Relaxed structures: F-43m BAs(110) on P63mc CdSe(11-20)

6 cells of BAs(110) on 2 of CdSe(11-20), with [1-10] along [0001]; the film is strained by +4.5% and +4.3% in the plane and −1.0% along its normal. The learned potential PET-MAD placed the film on the substrate, for up to three pairs of terminations. DFT then relaxed up to 6 Å on each side of the interface, with the rest of the substrate held and the rest of the film rigid, and the same atoms of each slab alone.

The interface (84 As, 84 B, 44 Cd and 44 Se atoms), relaxed in r2SCAN+rVV10:
256
Lattice="7.0487 0 0 0 14.9942 0 0 0 60.48" pbc="T T F"
Se 0.739 2.359 7.654
Se 4.264 5.131 7.654
Se 0.739 9.856 7.654
Se 4.264 12.628 7.654
Cd 6.669 4.565 8.349
Cd 6.669 12.062 8.349
Cd 3.142 2.926 8.35
Cd 3.142 10.423 8.35
Cd 7.027 1.241 9.895
Cd 3.5 6.252 9.894
Cd 7.027 8.738 9.895
Cd 3.5 13.749 9.894
Se 4.348 1.275 9.99
Se 0.823 6.218 9.989
Se 4.348 8.772 9.99
Se 0.823 13.715 9.989
Se 0.837 2.482 12.103
Se 4.361 5.013 12.104
Se 0.837 9.98 12.103
Se 4.361 12.511 12.104
Cd 3.493 2.511 12.169
Cd 7.017 4.984 12.17
Cd 3.493 10.008 12.169
Cd 7.017 12.481 12.17
Se 4.394 1.25 14.29
Cd 7.047 1.25 14.29
Se 0.87 6.248 14.29
Cd 3.523 6.248 14.29
Se 4.394 8.747 14.29
Cd 7.047 8.747 14.29
Se 0.87 13.745 14.29
Cd 3.523 13.745 14.29
Se 0.87 2.499 16.454
Cd 3.523 2.499 16.454
Se 4.394 4.998 16.454
Cd 7.047 4.998 16.454
Se 0.87 9.996 16.454
Cd 3.523 9.996 16.454
Se 4.394 12.495 16.454
Cd 7.047 12.495 16.454
Se 4.394 1.25 18.618
Cd 7.047 1.25 18.618
Se 0.87 6.248 18.618
Cd 3.523 6.248 18.618
Se 4.394 8.747 18.618
Cd 7.047 8.747 18.618
Se 0.87 13.745 18.618
Cd 3.523 13.745 18.618
Se 0.87 2.499 20.783
Cd 3.523 2.499 20.783
Se 4.394 4.998 20.783
Cd 7.047 4.998 20.783
Se 0.87 9.996 20.783
Cd 3.523 9.996 20.783
Se 4.394 12.495 20.783
Cd 7.047 12.495 20.783
Se 4.394 1.25 22.947
Cd 7.047 1.25 22.947
Se 0.87 6.248 22.947
Cd 3.523 6.248 22.947
Se 4.394 8.747 22.947
Cd 7.047 8.747 22.947
Se 0.87 13.745 22.947
Cd 3.523 13.745 22.947
Cd 6.86 4.612 24.801
Cd 3.332 2.813 24.881
Se 0.821 10.197 25.048
Cd 3.42 9.787 25.108
Se 4.351 12.302 25.069
Se 4.349 5.176 25.223
Cd 6.966 12.731 25.168
Se 0.802 2.262 25.265
Se 1.054 6.321 26.576
Se 4.467 1.103 26.711
Cd 6.873 8.637 26.846
Cd 3.276 13.805 26.888
Se 4.32 8.629 27.345
Se 0.741 13.771 27.479
Cd 6.466 5.709 28.448
Cd 2.882 6.421 28.536
Cd 6.297 1.505 28.567
Cd 2.939 1.697 28.744
Cd 3.338 10.603 28.726
Se 4.569 3.835 29.016
Cd 6.911 11.926 29.05
Se 1.018 3.399 29.119
Se 1.175 8.644 29.23
Se 4.479 13.09 29.237
As 2.787 0.366 31.03
As 6.265 0.358 30.997
B 1.036 4.233 31.043
B 4.571 4.346 31.013
As 2.793 5.493 31.049
As 6.345 5.492 31.081
B 4.503 14.103 31.084
B 1.045 9.233 31.172
As 6.373 10.436 31.156
As 2.798 10.415 31.251
B 0.999 14.412 31.39
B 4.574 9.457 31.507
As 4.554 2.947 32.607
B 2.796 1.714 32.683
B 6.306 1.712 32.667
As 1.034 2.918 32.656
B 2.768 6.703 32.729
B 6.363 6.701 32.748
As 1.036 7.912 32.744
As 4.579 7.863 32.727
As 1.031 12.906 32.74
B 6.308 11.723 32.793
B 2.824 11.752 32.819
As 4.561 12.921 32.761
B 4.559 4.186 34.349
As 2.806 0.466 34.376
As 6.31 0.469 34.371
B 1.034 4.183 34.365
As 2.797 5.428 34.382
As 6.325 5.422 34.39
B 1.035 9.199 34.396
B 4.561 9.226 34.398
As 2.79 10.434 34.425
As 6.328 10.436 34.42
B 4.562 14.221 34.395
B 1.032 14.251 34.4
B 2.797 1.708 36.063
B 6.321 1.708 36.063
As 1.035 2.944 36.062
As 4.559 2.944 36.062
B 2.797 6.707 36.063
B 6.321 6.707 36.063
As 1.035 7.942 36.062
As 4.559 7.942 36.062
B 2.797 11.705 36.063
B 6.321 11.705 36.063
As 1.035 12.94 36.062
As 4.559 12.94 36.062
As 2.797 0.445 37.735
As 6.322 0.445 37.735
B 1.035 4.207 37.736
B 4.559 4.207 37.736
As 2.797 5.443 37.735
As 6.322 5.443 37.735
B 1.035 9.206 37.736
B 4.559 9.206 37.736
As 2.797 10.441 37.735
As 6.322 10.441 37.735
B 1.035 14.204 37.736
B 4.559 14.204 37.736
B 2.797 1.708 39.408
B 6.321 1.708 39.408
As 1.035 2.944 39.408
As 4.559 2.944 39.408
B 2.797 6.707 39.408
B 6.321 6.707 39.408
As 1.035 7.942 39.408
As 4.559 7.942 39.408
B 2.797 11.705 39.408
B 6.321 11.705 39.408
As 1.035 12.94 39.408
As 4.559 12.94 39.408
As 2.797 0.445 41.081
As 6.322 0.445 41.081
B 1.035 4.207 41.081
B 4.559 4.207 41.081
As 2.797 5.443 41.081
As 6.322 5.443 41.081
B 1.035 9.206 41.081
B 4.559 9.206 41.081
As 2.797 10.441 41.081
As 6.322 10.441 41.081
B 1.035 14.204 41.081
B 4.559 14.204 41.081
B 2.797 1.708 42.754
B 6.321 1.708 42.754
As 1.035 2.944 42.753
As 4.559 2.944 42.753
B 2.797 6.707 42.754
B 6.321 6.707 42.754
As 1.035 7.942 42.753
As 4.559 7.942 42.753
B 2.797 11.705 42.754
B 6.321 11.705 42.754
As 1.035 12.94 42.753
As 4.559 12.94 42.753
As 2.797 0.445 44.426
As 6.322 0.445 44.426
B 1.035 4.207 44.427
B 4.559 4.207 44.427
As 2.797 5.443 44.426
As 6.322 5.443 44.426
B 1.035 9.206 44.427
B 4.559 9.206 44.427
As 2.797 10.441 44.426
As 6.322 10.441 44.426
B 1.035 14.204 44.427
B 4.559 14.204 44.427
B 2.797 1.708 46.1
B 6.321 1.708 46.1
As 1.035 2.944 46.099
As 4.559 2.944 46.099
B 2.797 6.707 46.1
B 6.321 6.707 46.1
As 1.035 7.942 46.099
As 4.559 7.942 46.099
B 2.797 11.705 46.1
B 6.321 11.705 46.1
As 1.035 12.94 46.099
As 4.559 12.94 46.099
As 2.797 0.445 47.772
As 6.322 0.445 47.772
B 1.035 4.207 47.773
B 4.559 4.207 47.773
As 2.797 5.443 47.772
As 6.322 5.443 47.772
B 1.035 9.206 47.773
B 4.559 9.206 47.773
As 2.797 10.441 47.772
As 6.322 10.441 47.772
B 1.035 14.204 47.773
B 4.559 14.204 47.773
B 2.797 1.718 49.443
B 6.322 1.718 49.443
As 1.035 2.955 49.441
As 4.56 2.955 49.441
B 2.797 6.716 49.443
B 6.322 6.716 49.443
As 1.035 7.953 49.441
As 4.56 7.953 49.441
B 2.797 11.714 49.443
B 6.322 11.714 49.443
As 1.035 12.951 49.441
As 4.56 12.951 49.441
As 2.799 0.387 51.129
As 6.323 0.387 51.129
B 1.037 4.208 51.121
B 4.561 4.208 51.121
As 2.799 5.385 51.129
As 6.323 5.385 51.129
B 1.037 9.207 51.121
B 4.561 9.207 51.121
As 2.799 10.384 51.129
As 6.323 10.384 51.129
B 1.037 14.205 51.121
B 4.561 14.205 51.121
B 2.798 1.961 52.359
B 6.323 1.961 52.359
B 2.798 6.959 52.359
B 6.323 6.959 52.359
B 2.798 11.957 52.359
B 6.323 11.957 52.359
As 1.036 2.948 52.839
As 4.56 2.948 52.839
As 1.036 7.946 52.839
As 4.56 7.946 52.839
As 1.036 12.944 52.839
As 4.56 12.944 52.839

The strained slab of F-43m BAs(110) alone (84 As and 84 B atoms), relaxed in r2SCAN+rVV10:
168
Lattice="7.0487 0 0 0 14.9942 0 0 0 35.84" pbc="T T F"
As 2.76 0.392 6.985
As 6.285 0.392 6.984
As 2.76 5.391 6.986
As 6.285 5.391 6.985
As 2.76 10.389 6.984
As 6.285 10.389 6.985
B 0.998 4.404 7.495
B 4.522 4.404 7.493
B 0.998 9.402 7.493
B 4.522 9.403 7.492
B 0.998 14.4 7.492
B 4.522 14.4 7.492
B 2.76 1.635 8.723
B 6.284 1.637 8.721
As 0.998 2.817 8.715
As 4.521 2.818 8.715
B 2.76 6.635 8.723
B 6.284 6.635 8.722
As 0.997 7.816 8.714
As 4.522 7.816 8.714
B 2.76 11.633 8.721
B 6.284 11.632 8.722
As 0.997 12.813 8.714
As 4.522 12.814 8.714
As 2.759 0.381 10.39
As 6.284 0.382 10.389
B 0.998 4.154 10.395
B 4.522 4.154 10.395
As 2.76 5.38 10.39
As 6.284 5.38 10.39
B 0.998 9.151 10.394
B 4.522 9.152 10.395
As 2.759 10.378 10.389
As 6.284 10.378 10.389
B 0.997 14.149 10.394
B 4.522 14.15 10.394
B 2.758 1.643 12.065
B 6.282 1.643 12.065
As 0.996 2.879 12.065
As 4.521 2.879 12.065
B 2.758 6.641 12.065
B 6.282 6.641 12.065
As 0.996 7.877 12.065
As 4.521 7.877 12.065
B 2.758 11.639 12.065
B 6.282 11.639 12.065
As 0.996 12.875 12.065
As 4.521 12.875 12.065
As 2.758 0.38 13.738
As 6.283 0.38 13.738
B 0.996 4.142 13.738
B 4.52 4.142 13.738
As 2.758 5.378 13.738
As 6.283 5.378 13.738
B 0.996 9.14 13.738
B 4.52 9.14 13.738
As 2.758 10.376 13.738
As 6.283 10.376 13.738
B 0.996 14.139 13.738
B 4.52 14.139 13.738
B 2.758 1.643 15.411
B 6.282 1.643 15.411
As 0.996 2.879 15.41
As 4.521 2.879 15.41
B 2.758 6.641 15.411
B 6.282 6.641 15.411
As 0.996 7.877 15.41
As 4.521 7.877 15.41
B 2.758 11.639 15.411
B 6.282 11.639 15.411
As 0.996 12.875 15.41
As 4.521 12.875 15.41
As 2.758 0.38 17.083
As 6.283 0.38 17.083
B 0.996 4.142 17.084
B 4.52 4.142 17.084
As 2.758 5.378 17.083
As 6.283 5.378 17.083
B 0.996 9.14 17.084
B 4.52 9.14 17.084
As 2.758 10.376 17.083
As 6.283 10.376 17.083
B 0.996 14.139 17.084
B 4.52 14.139 17.084
B 2.758 1.643 18.757
B 6.282 1.643 18.757
As 0.996 2.879 18.756
As 4.521 2.879 18.756
B 2.758 6.641 18.757
B 6.282 6.641 18.757
As 0.996 7.877 18.756
As 4.521 7.877 18.756
B 2.758 11.639 18.757
B 6.282 11.639 18.757
As 0.996 12.875 18.756
As 4.521 12.875 18.756
As 2.758 0.38 20.429
As 6.283 0.38 20.429
B 0.996 4.142 20.43
B 4.52 4.142 20.43
As 2.758 5.378 20.429
As 6.283 5.378 20.429
B 0.996 9.14 20.43
B 4.52 9.14 20.43
As 2.758 10.376 20.429
As 6.283 10.376 20.429
B 0.996 14.139 20.43
B 4.52 14.139 20.43
B 2.758 1.643 22.102
B 6.282 1.643 22.102
As 0.996 2.879 22.102
As 4.521 2.879 22.102
B 2.758 6.641 22.102
B 6.282 6.641 22.102
As 0.996 7.877 22.102
As 4.521 7.877 22.102
B 2.758 11.639 22.102
B 6.282 11.639 22.102
As 0.996 12.875 22.102
As 4.521 12.875 22.102
As 2.758 0.38 23.775
As 6.283 0.38 23.775
B 0.996 4.142 23.775
B 4.52 4.142 23.775
As 2.758 5.378 23.775
As 6.283 5.378 23.775
B 0.996 9.14 23.775
B 4.52 9.14 23.775
As 2.758 10.376 23.775
As 6.283 10.376 23.775
B 0.996 14.139 23.775
B 4.52 14.139 23.775
B 2.759 1.653 25.446
B 6.283 1.653 25.446
As 0.997 2.89 25.444
As 4.521 2.89 25.444
B 2.759 6.651 25.446
B 6.283 6.651 25.446
As 0.997 7.888 25.444
As 4.521 7.888 25.444
B 2.759 11.649 25.446
B 6.283 11.649 25.446
As 0.997 12.886 25.444
As 4.521 12.886 25.444
As 2.76 0.322 27.132
As 6.284 0.322 27.132
B 0.998 4.143 27.124
B 4.522 4.143 27.124
As 2.76 5.32 27.132
As 6.284 5.32 27.132
B 0.998 9.141 27.124
B 4.522 9.141 27.124
As 2.76 10.318 27.132
As 6.284 10.318 27.132
B 0.998 14.139 27.124
B 4.522 14.139 27.124
B 2.759 1.896 28.362
B 6.284 1.896 28.362
B 2.759 6.894 28.362
B 6.284 6.894 28.362
B 2.759 11.892 28.362
B 6.284 11.892 28.362
As 0.997 2.883 28.842
As 4.522 2.883 28.842
As 0.997 7.881 28.842
As 4.522 7.881 28.842
As 0.997 12.879 28.842
As 4.522 12.879 28.842
